Relaxed point defects in C2B5N5 (Pmma)

Each is one defect in a periodic cell, named by the atoms that it adds and removes. Nearby atoms may have rearranged, and its site needn't be the most stable one. Unless it was free, the lattice is the bulk crystal's, which may come from another functional.

One B vacancy (B119C48N120, charge -1), loosely relaxed in r2SCAN+rVV10:
287
Lattice="-6.572 0 8.6348 -6.572 0 -8.6348 0 -22.4636 0" pbc="T T T"
C -4.923 -21.216 -6.458
B -8.189 -18.752 -6.496
B -4.921 -18.837 -6.462
B -8.202 -16.245 -6.487
B -4.929 -8.733 -6.474
B -4.928 -6.212 -6.468
B -4.928 -3.692 -6.455
C -8.198 -21.25 -6.426
C -8.207 -1.214 -6.425
N -8.199 -20.013 -5.763
N -8.2 -17.498 -5.769
N -8.209 -14.989 -5.768
N -8.212 -12.485 -5.768
N -8.213 -9.982 -5.767
N -8.214 -7.479 -5.766
N -8.214 -4.97 -5.766
N -8.211 -2.455 -5.761
C -8.204 -0.001 -5.681
N -4.928 -16.262 -5.051
C -4.93 -1.21 -5.096
C -4.925 -21.266 -5.041
N -4.924 -18.744 -5.003
N -4.93 -13.756 -5.048
N -4.931 -11.245 -5.041
N -4.93 -8.736 -5.033
N -4.929 -6.233 -5.027
N -4.929 -3.74 -5.018
C -4.929 -0.011 -4.367
B -8.205 -19.975 -4.314
B -4.924 -19.983 -4.287
B -8.208 -17.48 -4.33
B -4.927 -17.501 -4.313
B -8.212 -14.986 -4.328
B -4.93 -15.012 -4.335
B -8.214 -12.486 -4.327
B -4.931 -12.502 -4.329
B -8.215 -9.984 -4.327
B -4.931 -9.992 -4.319
B -8.215 -7.483 -4.326
B -4.931 -7.483 -4.312
B -8.214 -4.987 -4.327
B -4.929 -4.982 -4.306
B -8.21 -2.49 -4.311
B -4.93 -2.482 -4.315
C -8.209 -0.001 -4.226
N -8.214 -18.722 -3.612
N -8.213 -16.231 -3.61
N -8.215 -13.734 -3.609
N -8.216 -11.234 -3.609
N -8.215 -8.734 -3.608
N -8.215 -6.236 -3.607
N -8.214 -3.746 -3.61
C -8.212 -21.254 -3.518
C -8.213 -1.212 -3.518
N -4.93 -17.502 -2.868
N -4.931 -14.997 -2.888
N -4.932 -12.491 -2.886
N -4.933 -9.985 -2.877
N -4.932 -7.478 -2.869
N -4.931 -4.969 -2.862
N -4.931 -2.458 -2.857
C -4.93 -0.011 -2.921
N -4.927 -20.016 -2.84
C -4.929 -21.254 -2.187
B -8.226 -18.752 -2.176
B -8.22 -16.245 -2.169
B -4.93 -16.246 -2.162
B -8.218 -13.74 -2.169
B -4.931 -13.745 -2.169
B -11.503 -11.241 -2.152
B -8.217 -11.235 -2.168
B -4.932 -11.239 -2.162
B -8.216 -8.73 -2.168
B -4.932 -8.731 -2.154
B -8.215 -6.223 -2.167
B -8.215 -3.713 -2.174
C -4.93 -1.222 -2.187
C -8.221 -21.25 -2.107
C -1.639 -21.249 -2.107
B -4.929 -18.751 -2.134
B -11.503 -8.722 -2.147
B -11.502 -6.198 -2.139
B -4.931 -6.222 -2.145
B -11.501 -3.667 -2.123
B -4.93 -3.715 -2.131
C -8.218 -1.213 -2.107
C -1.641 -1.214 -2.107
N -8.222 -17.497 -1.452
N -1.642 -17.497 -1.452
N -8.219 -14.989 -1.451
N -1.644 -14.989 -1.451
N -8.218 -12.485 -1.45
N -1.644 -12.485 -1.451
N -8.217 -9.982 -1.45
N -8.226 -20.012 -1.445
N -1.636 -20.012 -1.445
N -1.644 -9.982 -1.449
N -8.216 -7.478 -1.449
N -1.646 -7.479 -1.449
N -8.216 -4.969 -1.449
N -1.646 -4.97 -1.449
N -8.218 -2.454 -1.443
N -1.642 -2.455 -1.443
C -8.222 -0.001 -1.363
C -1.637 -0.001 -1.363
C -4.929 -21.257 -0.781
C -11.5 -21.073 -0.809
N -11.501 -18.901 -0.823
C -4.93 -1.218 -0.778
C -11.5 -1.075 -0.773
N -4.929 -18.715 -0.703
N -11.502 -16.338 -0.727
N -4.93 -16.223 -0.722
N -11.502 -13.783 -0.718
N -4.93 -13.73 -0.726
N -11.503 -11.252 -0.713
N -4.93 -11.231 -0.719
N -11.503 -8.728 -0.707
N -4.931 -8.73 -0.711
N -11.502 -6.206 -0.701
N -4.93 -6.232 -0.702
N -11.502 -3.679 -0.69
N -4.929 -3.744 -0.692
C -4.929 -0.005 -0.079
C -11.5 -22.285 -0.035
B -8.252 -19.973 0.005
B -4.928 -19.97 -0.007
B -1.608 -19.973 0.005
B -11.499 -17.68 -0.025
B -8.232 -17.481 -0.012
B -4.929 -17.469 -0.002
B -1.628 -17.48 -0.012
B -11.501 -15.071 -0.013
B -8.221 -14.986 -0.01
B -4.929 -14.978 -0.004
B -1.638 -14.986 -0.011
B -11.502 -12.523 -0.004
B -8.216 -12.486 -0.01
B -4.929 -12.483 -0.003
B -1.641 -12.486 -0.01
B -11.502 -9.993 0.003
B -8.215 -9.984 -0.01
B -4.93 -9.981 0.005
B -1.643 -9.984 -0.009
B -11.502 -7.468 0.009
B -8.214 -7.483 -0.009
B -4.929 -7.48 0.014
B -1.645 -7.483 -0.008
B -8.214 -4.987 -0.009
B -4.928 -4.983 0.023
B -1.646 -4.987 -0.009
B -11.501 -4.943 0.015
B -8.218 -2.49 0.007
B -4.929 -2.49 0.016
B -1.641 -2.49 0.007
B -11.5 -2.4 0.009
C -8.225 0 0.093
C -1.632 0 0.092
N -8.231 -18.721 0.705
N -1.627 -18.72 0.705
N -8.222 -16.231 0.708
N -1.635 -16.231 0.708
N -8.216 -13.733 0.708
N -1.64 -13.734 0.708
N -8.214 -11.233 0.708
N -1.642 -11.234 0.709
N -8.213 -8.733 0.709
N -1.643 -8.734 0.709
N -8.212 -6.236 0.71
N -1.646 -6.236 0.71
N -8.214 -3.746 0.708
N -1.644 -3.746 0.708
C -8.233 -21.254 0.799
C -1.624 -21.254 0.799
C -8.22 -1.212 0.8
C -1.637 -1.212 0.8
C -11.498 -22.425 1.408
N -4.929 -20.005 1.434
N -11.496 -17.58 1.425
N -4.929 -17.482 1.431
N -11.499 -15.04 1.428
N -4.928 -14.977 1.435
N -11.501 -12.513 1.436
N -4.927 -12.478 1.44
N -11.501 -9.991 1.442
N -4.927 -9.975 1.448
N -11.5 -7.472 1.449
C -4.928 0.002 1.37
N -11.49 -20.082 1.507
N -4.927 -7.47 1.457
N -4.926 -4.96 1.466
N -11.5 -4.949 1.454
N -11.5 -2.423 1.454
N -4.927 -2.447 1.467
C -4.929 -21.244 2.096
B -8.24 -18.752 2.139
B -4.93 -18.737 2.149
B -11.498 -16.316 2.13
B -8.226 -16.245 2.147
B -11.501 -13.78 2.143
B -8.216 -13.739 2.148
B -1.638 -13.739 2.148
B -8.213 -11.234 2.149
B -1.64 -11.235 2.149
B -8.212 -8.73 2.149
B -1.642 -8.73 2.15
B -8.215 -3.714 2.144
B -1.642 -3.714 2.144
C -11.5 -1.183 2.118
C -4.928 -1.201 2.128
C -8.23 -21.25 2.21
B -4.929 -16.231 2.151
B -4.928 -13.731 2.159
B -11.502 -11.254 2.153
B -4.928 -11.229 2.164
B -4.927 -8.723 2.172
B -8.212 -6.224 2.15
B -4.926 -6.214 2.181
B -1.643 -6.224 2.15
B -4.926 -3.702 2.198
C -8.221 -1.214 2.211
N -8.228 -20.013 2.873
N -8.229 -17.498 2.865
N -8.218 -14.988 2.866
N -8.214 -12.484 2.867
N -8.212 -9.982 2.868
N -8.212 -7.479 2.868
N -8.212 -4.97 2.868
N -8.216 -2.455 2.875
C -8.223 -0.001 2.955
C -4.93 -21.24 3.498
C -4.929 -1.188 3.541
N -4.932 -18.702 3.571
N -4.931 -16.218 3.586
N -4.929 -13.728 3.6
N -4.929 -11.228 3.607
N -4.927 -8.723 3.614
N -4.926 -6.219 3.623
N -4.926 -3.721 3.635
C -4.93 -22.427 4.239
B -8.226 -19.974 4.321
B -4.931 -19.956 4.257
B -8.224 -17.48 4.305
B -4.932 -17.468 4.297
B -8.219 -14.985 4.306
B -4.931 -14.983 4.319
B -8.215 -12.485 4.307
B -4.93 -12.483 4.323
B -8.214 -9.984 4.308
B -4.929 -9.978 4.329
B -8.214 -7.483 4.309
B -4.928 -7.47 4.336
B -8.215 -4.987 4.308
B -4.927 -4.965 4.347
B -8.218 -2.491 4.324
B -4.928 -2.458 4.341
C -8.219 -0.001 4.409
N -8.219 -18.721 5.023
N -8.22 -16.231 5.024
N -8.217 -13.733 5.025
N -8.215 -11.233 5.026
N -8.215 -8.734 5.027
N -8.216 -6.236 5.028
N -8.217 -3.746 5.026
C -8.218 -21.254 5.116
C -8.216 -1.212 5.118
C -4.93 -22.406 5.7
N -4.931 -19.983 5.676
N -4.933 -17.493 5.723
N -4.933 -15.001 5.759
N -4.932 -12.492 5.764
N -4.931 -9.979 5.77
N -4.931 -7.461 5.777
N -4.929 -4.936 5.786
N -4.929 -2.401 5.792
C -4.93 -21.145 6.413
B -4.931 -18.756 6.438
B -8.209 -18.751 6.459
B -4.932 -16.273 6.473
B -8.215 -16.245 6.465
B -4.931 -13.757 6.478
B -8.216 -13.739 6.466
B -8.215 -11.235 6.467
B -8.216 -8.73 6.467
B -8.218 -6.224 6.468
B -8.217 -3.715 6.461
C -4.929 -1.139 6.453

One B vacancy (B119C48N120, charge -3), loosely relaxed in r2SCAN+rVV10:
287
Lattice="-6.572 0 8.6348 -6.572 0 -8.6348 0 -22.4636 0" pbc="T T T"
C -4.981 -21.206 -6.536
B -8.132 -16.26 -6.498
B -8.148 -13.758 -6.491
B -8.183 -11.253 -6.488
B -8.202 -8.746 -6.487
B -4.925 -3.691 -6.46
C -8.233 -21.261 -6.429
C -8.221 -1.222 -6.429
N -8.235 -20.025 -5.769
N -8.19 -17.51 -5.775
N -8.156 -15.002 -5.774
N -8.176 -12.498 -5.771
N -8.198 -9.995 -5.769
N -8.206 -7.491 -5.769
N -8.207 -4.983 -5.77
N -8.215 -2.468 -5.765
C -8.229 -0.013 -5.68
C -4.973 -21.232 -5.107
C -4.945 -1.196 -5.113
N -5.017 -18.711 -4.984
N -4.907 -16.21 -4.999
N -4.891 -13.718 -5.019
N -4.911 -11.217 -5.025
N -4.922 -8.717 -5.028
N -4.923 -6.219 -5.028
N -4.927 -3.729 -5.024
C -4.956 -22.44 -4.409
B -8.247 -19.982 -4.32
B -5.003 -19.95 -4.308
B -8.226 -17.49 -4.338
B -4.965 -17.459 -4.293
B -8.191 -15.002 -4.334
B -4.912 -14.979 -4.3
B -8.189 -12.504 -4.331
B -4.909 -12.481 -4.311
B -8.203 -10.001 -4.328
B -4.92 -9.974 -4.312
B -8.209 -7.498 -4.328
B -4.924 -7.469 -4.312
B -8.209 -4.999 -4.33
B -4.925 -4.968 -4.31
B -8.215 -2.499 -4.315
B -4.935 -2.465 -4.325
C -8.234 -0.01 -4.228
N -8.259 -18.733 -3.619
N -8.227 -16.243 -3.615
N -8.192 -13.746 -3.614
N -8.2 -11.246 -3.611
N -8.209 -8.746 -3.61
N -8.21 -6.249 -3.61
N -8.211 -3.759 -3.613
C -8.25 -21.263 -3.522
C -8.226 -1.225 -3.522
C -4.957 -22.447 -2.949
N -4.918 -12.468 -2.863
N -4.923 -9.966 -2.87
N -4.926 -7.462 -2.871
N -4.927 -4.954 -2.869
N -4.936 -2.439 -2.87
N -4.986 -19.999 -2.848
N -4.972 -17.48 -2.839
N -4.93 -14.97 -2.848
C -4.968 -21.232 -2.195
B -8.286 -18.754 -2.182
B -1.665 -18.758 -2.179
B -8.248 -16.258 -2.171
B -8.195 -13.759 -2.171
B -8.204 -11.253 -2.17
B -11.504 -11.215 -2.151
B -4.919 -11.223 -2.151
B -11.501 -8.712 -2.152
B -8.212 -8.746 -2.169
B -4.924 -8.717 -2.154
B -11.497 -6.207 -2.151
B -8.212 -6.236 -2.169
B -4.926 -6.207 -2.154
B -8.215 -3.723 -2.178
C -4.945 -1.194 -2.205
C -8.263 -21.258 -2.11
C -1.689 -21.258 -2.109
B -4.977 -18.731 -2.121
B -11.417 -16.222 -2.087
B -4.942 -16.228 -2.131
B -11.501 -13.723 -2.144
B -4.919 -13.726 -2.141
B -11.493 -3.698 -2.143
B -4.93 -3.694 -2.144
C -8.232 -1.221 -2.112
C -1.654 -1.221 -2.112
N -8.283 -20.024 -1.452
N -1.712 -20.028 -1.453
N -8.263 -17.51 -1.458
N -1.657 -17.508 -1.459
N -8.181 -14.999 -1.457
N -1.586 -15.002 -1.456
N -8.195 -12.497 -1.454
N -1.607 -12.498 -1.453
N -8.209 -9.994 -1.452
N -1.632 -9.995 -1.452
N -8.212 -7.491 -1.451
N -1.639 -7.491 -1.452
N -8.212 -4.982 -1.453
N -1.638 -4.983 -1.452
N -8.221 -2.467 -1.448
N -1.645 -2.468 -1.447
C -8.248 -0.012 -1.363
C -1.669 -0.014 -1.363
C -11.498 -21.234 -0.796
C -4.96 -21.239 -0.783
N -11.116 -16.159 -0.754
C -11.49 -1.202 -0.8
C -4.944 -1.2 -0.794
N -12.085 -18.774 -0.73
N -4.964 -18.706 -0.684
N -4.925 -16.214 -0.689
N -11.465 -13.692 -0.71
N -4.909 -13.715 -0.698
N -11.501 -11.202 -0.712
N -4.914 -11.215 -0.71
N -11.5 -8.71 -0.712
N -4.922 -8.716 -0.714
N -11.497 -6.218 -0.711
N -4.924 -6.22 -0.714
N -11.494 -3.733 -0.707
N -4.928 -3.732 -0.707
C -4.95 -22.452 -0.082
C -11.499 -22.444 -0.095
B -8.293 -19.978 0
B -4.959 -19.957 0.012
B -1.662 -19.979 -0.002
B -11.706 -19.91 -0.041
B -8.311 -17.486 -0.017
B -4.939 -17.461 0.033
B -1.552 -17.498 -0.023
B -11.295 -15.016 -0.022
B -8.215 -15.006 -0.017
B -4.911 -14.97 0.025
B -1.541 -15.007 -0.016
B -11.478 -12.473 0.005
B -8.202 -12.505 -0.013
B -4.908 -12.47 0.012
B -1.59 -12.506 -0.013
B -11.498 -9.966 0.007
B -8.208 -10.001 -0.011
B -4.917 -9.969 0.006
B -1.624 -10.002 -0.011
B -11.497 -7.465 0.008
B -8.211 -7.497 -0.011
B -4.922 -7.468 0.004
B -1.635 -7.498 -0.011
B -11.495 -4.969 0.009
B -8.211 -4.999 -0.012
B -4.924 -4.972 0.007
B -1.636 -4.999 -0.012
B -11.493 -2.47 -0.005
B -8.221 -2.499 0.003
B -4.933 -2.474 -0.003
B -1.643 -2.5 0.003
C -8.248 -0.009 0.09
C -1.662 -0.01 0.089
N -8.277 -18.734 0.698
N -1.66 -18.735 0.702
N -8.204 -16.243 0.703
N -1.535 -16.247 0.701
N -8.196 -13.746 0.704
N -1.568 -13.748 0.704
N -8.203 -11.246 0.706
N -1.611 -11.247 0.706
N -8.209 -8.746 0.707
N -1.632 -8.746 0.707
N -8.209 -6.249 0.707
N -1.635 -6.249 0.707
N -8.212 -3.759 0.704
N -1.637 -3.76 0.704
C -8.265 -21.262 0.796
C -1.665 -21.262 0.795
C -8.23 -1.225 0.796
C -1.652 -1.226 0.796
C -4.945 -22.454 1.369
C -11.527 -22.445 1.361
N -11.493 -9.963 1.449
N -4.915 -9.961 1.445
N -11.495 -7.46 1.448
N -4.92 -7.461 1.444
N -11.493 -4.953 1.45
N -4.922 -4.956 1.447
N -11.5 -2.439 1.445
N -4.931 -2.445 1.446
N -11.588 -19.996 1.453
N -4.948 -19.999 1.461
N -11.165 -17.509 1.532
N -4.93 -17.481 1.469
N -11.324 -14.973 1.455
N -4.905 -14.97 1.462
N -11.459 -12.465 1.452
N -4.906 -12.462 1.45
C -4.944 -21.238 2.118
B -8.27 -18.754 2.13
B -1.633 -18.76 2.129
B -11.317 -16.287 2.15
B -8.218 -16.261 2.137
B -8.206 -13.759 2.143
B -8.207 -11.253 2.147
B -8.209 -8.746 2.148
B -8.208 -6.236 2.148
B -1.634 -6.237 2.148
B -8.211 -3.723 2.14
B -1.637 -3.723 2.14
C -11.516 -1.185 2.106
C -4.936 -1.201 2.113
C -8.26 -21.26 2.206
B -11.456 -18.685 2.176
B -4.948 -18.733 2.201
B -4.92 -16.228 2.194
B -11.42 -13.753 2.157
B -4.912 -13.719 2.174
B -11.48 -11.23 2.164
B -4.914 -11.216 2.167
B -11.495 -8.717 2.165
B -4.919 -8.713 2.164
B -11.494 -6.206 2.166
B -4.92 -6.208 2.164
B -4.925 -3.7 2.174
C -8.229 -1.222 2.205
N -8.265 -20.023 2.865
N -8.198 -17.51 2.863
N -8.197 -15.002 2.862
N -8.204 -12.498 2.864
N -8.208 -9.995 2.866
N -8.208 -7.491 2.866
N -8.207 -4.982 2.865
N -8.216 -2.467 2.87
C -8.243 -0.013 2.955
C -4.935 -21.243 3.526
C -4.934 -1.206 3.52
N -4.965 -18.708 3.626
N -4.932 -16.213 3.622
N -4.93 -13.704 3.605
N -4.922 -11.207 3.604
N -4.922 -8.712 3.603
N -4.921 -6.221 3.604
N -4.924 -3.737 3.609
C -4.937 -22.456 4.231
B -8.26 -19.982 4.316
B -4.944 -19.96 4.332
B -8.216 -17.49 4.297
B -8.199 -15.003 4.301
B -4.95 -14.962 4.34
B -8.203 -12.504 4.305
B -4.931 -12.464 4.329
B -8.209 -10.001 4.307
B -4.925 -9.964 4.324
B -8.209 -7.497 4.307
B -4.923 -7.466 4.324
B -8.208 -4.999 4.305
B -4.922 -4.973 4.326
B -8.216 -2.499 4.321
B -4.927 -2.479 4.314
B -4.969 -17.463 4.375
C -8.242 -0.009 4.407
N -8.245 -18.734 5.018
N -8.208 -16.243 5.02
N -8.197 -13.746 5.022
N -8.206 -11.246 5.024
N -8.211 -8.746 5.025
N -8.209 -6.249 5.025
N -8.211 -3.76 5.022
C -8.259 -21.263 5.112
C -8.227 -1.226 5.113
C -4.934 -22.46 5.679
N -4.952 -20.011 5.767
N -5.008 -17.484 5.787
N -4.963 -14.952 5.755
N -4.938 -12.452 5.762
N -4.931 -9.955 5.763
N -4.927 -7.459 5.763
N -4.922 -4.956 5.765
N -4.92 -2.449 5.76
C -4.938 -21.237 6.422
C -4.923 -1.202 6.427
B -8.184 -16.262 6.46
B -8.171 -13.759 6.463
B -8.195 -11.254 6.465
B -8.209 -8.746 6.466
B -8.21 -6.236 6.466
B -8.211 -3.723 6.457
B -5.158 -18.736 6.569

One B vacancy (B119C48N120, charge -2, atomic moments summing to 0.8 μB), loosely relaxed in r2SCAN+rVV10:
287
Lattice="-6.572 0 8.6348 -6.572 0 -8.6348 0 -22.4636 0" pbc="T T T"
B -8.155 -16.258 -6.496
B -8.157 -13.754 -6.492
B -8.183 -11.25 -6.49
B -8.201 -8.744 -6.489
B -4.921 -8.711 -6.462
B -4.923 -6.204 -6.465
B -4.928 -3.692 -6.463
C -8.236 -21.259 -6.43
C -8.227 -1.225 -6.43
N -8.235 -20.024 -5.769
N -8.198 -17.509 -5.773
N -8.162 -15 -5.773
N -8.175 -12.496 -5.772
N -8.194 -9.994 -5.771
N -8.206 -7.49 -5.77
N -8.211 -4.982 -5.77
N -8.221 -2.467 -5.765
C -8.231 -0.013 -5.686
C -4.961 -21.231 -5.123
C -4.946 -1.193 -5.121
N -4.947 -18.696 -5.029
N -4.891 -16.201 -5.002
N -4.895 -13.703 -5.004
N -4.911 -11.208 -5.014
N -4.92 -8.713 -5.021
N -4.924 -6.218 -5.025
N -4.931 -3.728 -5.027
C -4.951 -22.44 -4.418
B -8.243 -19.983 -4.319
B -4.961 -19.944 -4.335
B -8.219 -17.489 -4.336
B -4.924 -17.457 -4.308
B -8.185 -14.999 -4.334
B -4.899 -14.962 -4.293
B -8.184 -12.5 -4.332
B -4.907 -12.464 -4.293
B -8.198 -9.998 -4.331
B -4.918 -9.965 -4.299
B -8.207 -7.496 -4.329
B -4.923 -7.465 -4.305
B -8.212 -4.999 -4.33
B -4.928 -4.967 -4.309
B -8.22 -2.501 -4.315
B -4.939 -2.466 -4.329
C -8.234 -0.01 -4.231
N -8.244 -18.733 -3.618
N -8.208 -16.242 -3.614
N -8.183 -13.745 -3.615
N -8.193 -11.245 -3.613
N -8.204 -8.745 -3.612
N -8.21 -6.248 -3.611
N -8.215 -3.758 -3.613
C -8.245 -21.264 -3.523
C -8.228 -1.223 -3.523
C -4.952 -22.443 -2.96
N -4.96 -19.992 -2.873
N -4.938 -17.48 -2.856
N -4.912 -12.463 -2.85
N -4.92 -9.964 -2.858
N -4.925 -7.46 -2.865
N -4.93 -4.953 -2.869
N -4.941 -2.438 -2.877
N -4.912 -14.968 -2.846
C -4.958 -21.228 -2.211
B -8.27 -18.756 -2.182
B -1.669 -18.757 -2.178
B -8.226 -16.256 -2.172
B -8.189 -13.754 -2.173
B -8.197 -11.249 -2.173
B -8.206 -8.743 -2.171
B -8.211 -6.236 -2.171
B -8.217 -3.724 -2.178
C -4.947 -1.193 -2.217
C -8.256 -21.258 -2.111
C -1.691 -21.256 -2.11
B -4.952 -18.731 -2.135
B -11.436 -16.262 -2.063
B -4.923 -16.229 -2.136
B -11.458 -13.731 -2.131
B -4.91 -13.721 -2.132
B -11.486 -11.222 -2.143
B -4.915 -11.218 -2.136
B -11.496 -8.718 -2.148
B -4.922 -8.714 -2.145
B -11.498 -6.213 -2.149
B -4.927 -6.207 -2.149
B -11.496 -3.706 -2.146
B -4.934 -3.696 -2.147
C -8.233 -1.224 -2.112
C -1.66 -1.224 -2.112
N -8.27 -20.023 -1.451
N -1.717 -20.025 -1.452
N -8.248 -17.509 -1.456
N -1.666 -17.506 -1.458
N -8.185 -14.999 -1.457
N -1.594 -15 -1.456
N -8.19 -12.496 -1.456
N -1.604 -12.496 -1.455
N -8.203 -9.993 -1.454
N -1.627 -9.994 -1.454
N -8.209 -7.49 -1.453
N -1.639 -7.491 -1.452
N -8.213 -4.981 -1.453
N -1.644 -4.983 -1.452
N -8.223 -2.466 -1.447
N -1.652 -2.467 -1.447
C -8.245 -0.012 -1.368
C -1.673 -0.013 -1.368
C -11.502 -21.254 -0.809
C -4.958 -21.238 -0.797
C -11.493 -1.212 -0.808
C -4.947 -1.197 -0.805
N -12.061 -18.791 -0.737
N -4.957 -18.706 -0.696
N -11.243 -16.157 -0.684
N -4.921 -16.217 -0.693
N -11.443 -13.691 -0.697
N -4.907 -13.719 -0.691
N -11.488 -11.203 -0.704
N -4.913 -11.216 -0.695
N -11.497 -8.713 -0.708
N -4.921 -8.717 -0.705
N -11.498 -6.223 -0.709
N -4.925 -6.22 -0.709
N -11.497 -3.74 -0.71
N -4.932 -3.731 -0.711
C -11.498 -22.457 -0.105
C -4.952 -22.451 -0.093
B -11.713 -19.937 -0.063
B -8.286 -19.98 0
B -4.956 -19.958 0.002
B -1.673 -19.978 -0.002
B -8.282 -17.486 -0.017
B -4.936 -17.464 0.027
B -1.584 -17.494 -0.021
B -11.359 -14.977 0.02
B -8.209 -15.001 -0.017
B -4.91 -14.974 0.029
B -1.566 -15.003 -0.016
B -11.467 -12.461 0.018
B -8.197 -12.501 -0.015
B -4.908 -12.472 0.024
B -1.595 -12.502 -0.015
B -11.492 -9.963 0.015
B -8.203 -9.998 -0.014
B -4.916 -9.968 0.017
B -1.622 -9.999 -0.013
B -11.496 -7.468 0.013
B -8.208 -7.496 -0.012
B -4.922 -7.468 0.011
B -1.636 -7.497 -0.012
B -11.497 -4.975 0.01
B -8.212 -4.998 -0.013
B -4.927 -4.972 0.007
B -1.642 -4.999 -0.013
B -11.496 -2.479 -0.012
B -8.223 -2.5 0.003
B -4.938 -2.474 -0.011
B -1.65 -2.501 0.003
C -8.246 -0.009 0.087
C -1.666 -0.009 0.086
N -8.276 -18.732 0.7
N -1.676 -18.733 0.702
N -8.209 -16.242 0.704
N -1.568 -16.244 0.702
N -8.196 -13.745 0.702
N -1.58 -13.746 0.703
N -8.199 -11.245 0.704
N -1.611 -11.246 0.704
N -8.206 -8.745 0.705
N -1.631 -8.746 0.706
N -8.209 -6.247 0.706
N -1.639 -6.248 0.706
N -8.215 -3.757 0.704
N -1.645 -3.758 0.704
C -8.261 -21.263 0.794
C -1.669 -21.263 0.793
C -8.231 -1.222 0.795
C -1.658 -1.223 0.794
C -4.947 -22.454 1.36
C -11.523 -22.447 1.353
N -11.604 -19.999 1.428
N -4.925 -4.959 1.446
N -11.501 -2.438 1.439
N -4.936 -2.447 1.438
N -4.95 -19.999 1.452
N -4.932 -17.485 1.465
N -11.389 -17.445 1.515
N -4.904 -14.977 1.469
N -11.393 -14.933 1.474
N -4.906 -12.472 1.464
N -11.463 -12.449 1.461
N -11.49 -9.956 1.457
N -4.915 -9.966 1.457
N -11.495 -7.458 1.454
N -4.92 -7.464 1.45
N -11.496 -4.952 1.45
C -11.549 -21.212 2.089
C -4.945 -21.24 2.109
B -8.263 -18.756 2.133
B -1.646 -18.758 2.13
B -11.515 -18.704 2.126
B -8.219 -16.256 2.14
B -8.199 -13.754 2.142
B -8.2 -11.249 2.144
B -8.206 -8.744 2.146
B -8.209 -6.236 2.147
B -1.637 -6.236 2.147
B -8.216 -3.724 2.14
B -1.644 -3.725 2.14
C -11.513 -1.188 2.1
C -4.94 -1.205 2.102
C -8.256 -21.259 2.206
B -4.946 -18.736 2.197
B -11.411 -16.213 2.16
B -4.913 -16.234 2.197
B -11.443 -13.711 2.183
B -4.904 -13.73 2.188
B -11.48 -11.213 2.177
B -4.911 -11.222 2.177
B -4.918 -8.716 2.172
B -4.923 -6.211 2.168
B -4.93 -3.704 2.171
C -8.231 -1.224 2.205
N -8.258 -20.022 2.867
N -8.223 -17.508 2.862
N -8.197 -14.999 2.862
N -8.196 -12.496 2.862
N -8.203 -9.993 2.863
N -8.207 -7.49 2.865
N -8.211 -4.982 2.865
N -8.221 -2.466 2.871
C -8.241 -0.012 2.95
C -4.936 -21.251 3.518
C -4.937 -1.209 3.51
N -4.957 -18.712 3.626
N -4.908 -16.224 3.632
N -4.906 -13.722 3.626
N -4.913 -11.219 3.615
N -4.92 -8.72 3.611
N -4.923 -6.226 3.607
N -4.929 -3.742 3.605
C -4.937 0 4.223
B -8.255 -19.982 4.318
B -4.941 -19.971 4.322
B -8.223 -17.488 4.3
B -8.195 -14.998 4.301
B -8.193 -12.5 4.302
B -4.908 -12.475 4.34
B -8.202 -9.998 4.304
B -4.918 -9.972 4.331
B -8.209 -7.497 4.305
B -4.923 -7.472 4.328
B -8.213 -4.999 4.305
B -4.925 -4.979 4.326
B -8.222 -2.501 4.321
B -4.93 -2.485 4.305
B -4.95 -17.472 4.378
B -4.905 -14.98 4.362
C -8.242 -0.01 4.405
N -8.244 -18.732 5.019
N -8.207 -16.241 5.02
N -8.187 -13.744 5.021
N -8.196 -11.245 5.022
N -8.207 -8.746 5.023
N -8.212 -6.248 5.024
N -8.217 -3.759 5.022
C -8.258 -21.264 5.111
C -8.231 -1.224 5.112
C -4.932 -0.007 5.673
N -4.952 -20.025 5.755
N -4.991 -17.501 5.801
N -4.893 -14.98 5.793
N -4.906 -12.466 5.775
N -4.921 -9.965 5.77
N -4.926 -7.465 5.768
N -4.926 -4.963 5.765
N -4.924 -2.457 5.751
C -4.939 -21.25 6.412
C -4.924 -1.214 6.417
B -8.192 -16.259 6.461
B -8.171 -13.755 6.461
B -8.189 -11.25 6.463
B -8.206 -8.744 6.464
B -8.213 -6.237 6.464
B -8.218 -3.726 6.458
B -5.149 -18.765 6.561
